Relaxed crystal structures

MgWMo2Se6 (Cmcm), relaxed in r2SCAN+rVV10:
{"group": "Cmcm", "cell": {"a": 3.577, "b": 5.992, "c": 38.765}, "sites": [["Mg", "4a", 0, 0, 0], ["W", "4c", 0, 0.3029, 0.25], ["Mo", "8f", 0, 0.3277, 0.0895], ["Se", "8f", 0, 0.0142, 0.6288], ["Se", "8f", 0, 0.3361, 0.5435], ["Se", "8f", 0, 0.3618, 0.7089]]}

MgWMo2Se6 (P-1), relaxed in r2SCAN+rVV10:
{"group": "P-1", "cell": {"a": 10.264, "b": 6.037, "c": 8.791, "alpha": 71.72, "beta": 54.25, "gamma": 90.08}, "sites": [["Mg", "2i", 0.689, 0.4964, 0.5024], ["W", "2i", 0.0912, 0.1799, 0.0118], ["Mo", "2i", 0.3959, 0.1823, 0.0098], ["Mo", "2i", 0.7471, 0.1771, 0.007], ["Se", "2i", 0.7845, 0.9661, 0.2723], ["Se", "2i", 0.1049, 0.939, 0.2878], ["Se", "2i", 0.4441, 0.9706, 0.2686], ["Se", "2i", -0.0151, 0.4907, 0.2013], ["Se", "2i", 0.3128, 0.4929, 0.202], ["Se", "2i", 0.6424, 0.4769, 0.2183]]}

MgWMo2Se6 (P-1), no spin, relaxed in r2SCAN+rVV10:
{"group": "P-1", "cell": {"a": 10.234, "b": 6.02, "c": 8.425, "alpha": 93.95, "beta": 52.75, "gamma": 90.18}, "sites": [["Mg", "2i", 0.6887, 0.502, 0.5024], ["W", "2i", 0.0919, 0.1917, 0.0079], ["Mo", "2i", 0.399, 0.1935, 0.0051], ["Mo", "2i", 0.7497, 0.1779, 0.0026], ["Se", "2i", 0.788, 0.1139, 0.2663], ["Se", "2i", 0.1091, 0.1146, 0.281], ["Se", "2i", 0.4482, 0.1163, 0.2621], ["Se", "2i", 0.9837, 0.6003, 0.2024], ["Se", "2i", 0.3141, 0.6032, 0.2027], ["Se", "2i", 0.6457, 0.5862, 0.213]]}

MgWMo2Se6 (P-1), relaxed in r2SCAN+rVV10:
{"group": "P-1", "cell": {"a": 6.508, "b": 5.741, "c": 46.491, "alpha": 91.34, "beta": 91.98, "gamma": 90}, "sites": [["W", "2i", 0.1306, 0.0184, 0.0225], ["W", "2i", 0.6305, 0.0184, 0.0225], ["W", "2i", 0.3806, 0.4584, 0.0228], ["W", "2i", 0.8806, 0.4584, 0.0228], ["Se", "2i", 0.3901, 0.1615, 0.0612], ["Se", "2i", 0.8901, 0.1615, 0.0612], ["Se", "2i", 0.1389, 0.6684, 0.0563], ["Se", "2i", 0.6389, 0.6684, 0.0563], ["Se", "2i", 0.1567, 0.0086, 0.1293], ["Se", "2i", 0.6567, 0.0086, 0.1293], ["Se", "2i", 0.4067, 0.5092, 0.1293], ["Se", "2i", 0.9067, 0.5092, 0.1293], ["Mo", "2i", 0.4155, 0.1836, 0.1651], ["Mo", "2i", 0.9155, 0.1836, 0.1651], ["Mo", "2i", 0.1655, 0.6833, 0.1651], ["Mo", "2i", 0.6655, 0.6833, 0.1651], ["Se", "2i", 0.1744, 0.0225, 0.201], ["Se", "2i", 0.6744, 0.0224, 0.201], ["Se", "2i", 0.4244, 0.5224, 0.201], ["Se", "2i", 0.9244, 0.5224, 0.201], ["Se", "2i", 0.4419, 0.2055, 0.2707], ["Se", "2i", 0.9412, 0.2055, 0.2707], ["Se", "2i", 0.1916, 0.7056, 0.2707], ["Se", "2i", 0.6916, 0.7053, 0.2707], ["Mo", "2i", 0.2004, 0.0451, 0.3065], ["Mo", "2i", 0.7004, 0.0442, 0.3066], ["Mo", "2i", 0.4503, 0.5443, 0.3065], ["Mo", "2i", 0.9505, 0.5443, 0.3065], ["Se", "2i", 0.4593, 0.2189, 0.3424], ["Se", "2i", 0.9592, 0.2189, 0.3424], ["Se", "2i", 0.2092, 0.7206, 0.3423], ["Se", "2i", 0.7092, 0.7177, 0.3424], ["Se", "2i", 0.7289, 0.0162, 0.4146], ["Se", "2i", 0.2289, 0.4516, 0.4146], ["Mg", "2i", -0.0125, 0.2405, 0.4495], ["Mg", "2i", 0.4875, 0.2405, 0.4495], ["Mg", "2i", -0.0152, 0.7384, 0.4387], ["Mg", "2i", 0.4848, 0.7384, 0.4387], ["Se", "2i", 0.2433, -0.0375, 0.4733], ["Se", "2i", 0.7433, 0.5274, 0.4733]]}

MgWMo2Se6 (C2/m), relaxed in r2SCAN+rVV10:
{"group": "C2/m", "cell": {"a": 14.251, "b": 10.258, "c": 6.067, "beta": 113.34}, "sites": [["Mg", "4h", 0, 0.3097, 0.5], ["W", "4i", 0.2523, 0, 0.8213], ["Mo", "8j", 0.2549, 0.3498, 0.8171], ["Se", "8j", 0.3848, 0.1704, 0.0306], ["Se", "4i", 0.8951, 0, 0.0667], ["Se", "8j", 0.3512, 0.3363, 0.5091], ["Se", "4i", 0.3592, 0, 0.5268]]}

MgWMo2Se6 (P-1), relaxed in r2SCAN+rVV10:
{"group": "P-1", "cell": {"a": 6.815, "b": 18.268, "c": 7.515, "alpha": 115.65, "beta": 103.06, "gamma": 90.16}, "sites": [["Mg", "2i", 0.0044, 0.3309, 0.5126], ["Mg", "2i", 0.5045, 0.3328, 0.5143], ["W", "2i", 0.1333, 0.0628, 0.0224], ["W", "2i", 0.6287, 0.0651, 0.0201], ["Se", "2i", 0.945, 0.0736, 0.2851], ["Se", "2i", 0.4492, 0.0724, 0.2865], ["Se", "2i", 0.1893, 0.2287, 0.2379], ["Se", "2i", 0.6786, 0.2326, 0.2225], ["Mo", "2i", 0.1028, 0.3964, 0.0139], ["Mo", "2i", 0.6572, 0.3973, 0.0195], ["Mo", "2i", 0.9051, 0.2673, 1.0144], ["Mo", "2i", 0.3516, 0.2688, 1.0077], ["Se", "2i", 0.954, 0.4118, 0.2975], ["Se", "2i", 0.4407, 0.4133, 0.2696], ["Se", "2i", 0.0525, 0.2517, 0.73], ["Se", "2i", 0.5691, 0.2526, 0.7588], ["Se", "2i", 0.1754, 0.5637, 0.2099], ["Se", "2i", 0.6745, 0.5676, 0.1969], ["Se", "2i", 0.8347, 0.1048, 0.8161], ["Se", "2i", 0.3247, 0.1046, 0.8131]]}

MgWMo2Se6 (Imm2), relaxed in r2SCAN+rVV10:
{"group": "Imm2", "cell": {"a": 7.309, "b": 21.602, "c": 10.313}, "sites": [["Mg", "4d", 0, 0.0732, 0.885], ["Mg", "4d", 0, 0.3317, -0.0216], ["W", "4d", 0, 0.0652, 0.38], ["W", "4c", 0.2119, 0, 0.5783], ["Mo", "4d", 0, 0.264, 0.3765], ["Mo", "4d", 0, 0.3965, 0.3844], ["Mo", "8e", 0.2059, 0.3355, 0.581], ["Se", "4d", 0, 0.0889, 0.6147], ["Se", "4c", 0.2762, 0, 0.3445], ["Se", "4d", 0, 0.2459, 0.6124], ["Se", "4d", 0, 0.4239, 0.6178], ["Se", "8e", 0.271, 0.3295, 0.3441], ["Se", "4d", 0, 0.0872, 0.1222], ["Se", "4c", 0.2714, 0, 0.842], ["Se", "4d", 0, 0.2392, 0.1193], ["Se", "4d", 0, 0.4247, 0.1209], ["Se", "8e", 0.2782, 0.3356, 0.842]]}

MgWMo2Se6 (P1), relaxed in r2SCAN+rVV10:
{"group": "P1", "cell": {"a": 6.11, "b": 6.114, "c": 7.475, "alpha": 114.1, "beta": 64.31, "gamma": 120.11}, "sites": [["Mg", "1a", 0.19, 0.167, 0.5], ["W", "1a", 0.7235, 0.7557, 0.0067], ["Mo", "1a", 0.247, 1.0091, 0.0069], ["Mo", "1a", 0.9693, 0.2848, 0.0147], ["Se", "1a", 0.868, 0.106, 0.2981], ["Se", "1a", 0.2449, 0.7502, 0.2224], ["Se", "1a", 0.567, 0.4221, 0.2223], ["Se", "1a", 0.7176, 0.9348, 0.7645], ["Se", "1a", 0.0697, 0.5912, 0.7615], ["Se", "1a", 0.4239, 0.3042, 0.7785]]}

MgWMo2Se6 (P-1), relaxed in r2SCAN+rVV10:
{"group": "P-1", "cell": {"a": 10.282, "b": 6.953, "c": 8.891, "alpha": 126.47, "beta": 54.81, "gamma": 119.36}, "sites": [["Mg", "2i", 0.6872, 0.0011, 0.4951], ["W", "2i", 0.809, 0.1927, 0.0008], ["Mo", "2i", 0.1625, 0.1895, 0.0115], ["Mo", "2i", 0.4543, 0.1877, 0.0133], ["Se", "2i", 0.8668, 0.2424, 0.2644], ["Se", "2i", 0.5255, 0.2391, 0.27], ["Se", "2i", 0.1741, 0.212, 0.2951], ["Se", "2i", 0.8774, 0.69, 0.1976], ["Se", "2i", 0.2178, 0.6885, 0.2049], ["Se", "2i", 0.5346, 0.6942, 0.2181]]}

MgWMo2Se6 (P-1), no spin, relaxed in r2SCAN+rVV10:
{"group": "P-1", "cell": {"a": 10.16, "b": 6.076, "c": 7.55, "alpha": 116.2, "beta": 77.48, "gamma": 90.39}, "sites": [["Mg", "2i", 0.186, 0.0137, 0.4985], ["W", "2i", 0.4284, 0.1893, 0.0067], ["Mo", "2i", 0.0678, 0.1917, 0.0061], ["Mo", "2i", 0.7469, 0.1918, 0.0125], ["Se", "2i", 0.8684, 0.2344, 0.2812], ["Se", "2i", 0.2076, 0.2424, 0.2624], ["Se", "2i", 0.5376, 0.2283, 0.2838], ["Se", "2i", 0.0473, 0.6971, 0.217], ["Se", "2i", 0.387, 0.6916, 0.2091], ["Se", "2i", 0.7169, 0.6911, 0.1978]]}

MgWMo2Se6 (C2/c), relaxed in r2SCAN+rVV10:
{"group": "C2/c", "cell": {"a": 14.538, "b": 10.28, "c": 12.125, "beta": 116}, "sites": [["Mg", "4e", 0, 0.3492, 0.25], ["Mg", "4e", 0, 0.9804, 0.25], ["W", "8f", 0.7506, 0.1608, 0.3462], ["Mo", "8f", 0.7545, 0.5208, 0.3459], ["Mo", "8f", 0.7575, 0.8142, 0.3427], ["Se", "8f", 0.8815, 0.3348, 0.3714], ["Se", "8f", 0.8857, 0.9971, 0.3694], ["Se", "8f", 0.8973, 0.6638, 0.3563], ["Se", "8f", 0.8516, 0.4924, 0.0949], ["Se", "8f", 0.8495, 0.8366, 0.0948], ["Se", "8f", 0.8589, 0.1723, 0.0967]]}

MgWMo2Se6 (P-1), relaxed in r2SCAN+rVV10:
{"group": "P-1", "cell": {"a": 7.343, "b": 11.194, "c": 11.483, "alpha": 63.51, "beta": 76.25, "gamma": 77.22}, "sites": [["Mg", "1a", 0, 0, 0], ["Mg", "1f", 0.5, 0, 0.5], ["Mg", "2i", 0.173, 0.6535, 0.172], ["W", "2i", 0.0319, 0.2364, 0.2294], ["W", "2i", 0.3633, 0.5684, 0.5589], ["Mo", "2i", 0.152, 0.3992, 0.9629], ["Mo", "2i", 0.1789, 0.9297, 0.3741], ["Mo", "2i", 0.2972, 0.1033, 0.1048], ["Mo", "2i", 0.4812, 0.7332, 0.3011], ["Se", "2i", 0.0339, 0.5448, 0.7278], ["Se", "2i", 0.036, 0.9596, 0.7928], ["Se", "2i", 0.1428, 0.7006, 0.389], ["Se", "2i", 0.149, 0.1179, 0.453], ["Se", "2i", 0.1854, 0.2175, 0.8762], ["Se", "2i", 0.1872, 0.63, 0.9442], ["Se", "2i", 0.299, 0.7872, 0.605], ["Se", "2i", 0.3071, 0.3716, 0.5291], ["Se", "2i", 0.3568, 0.2965, 0.1381], ["Se", "2i", 0.3607, 0.876, 0.0625], ["Se", "2i", 0.479, 0.4485, 0.7853], ["Se", "2i", 0.486, 0.0346, 0.7215]]}
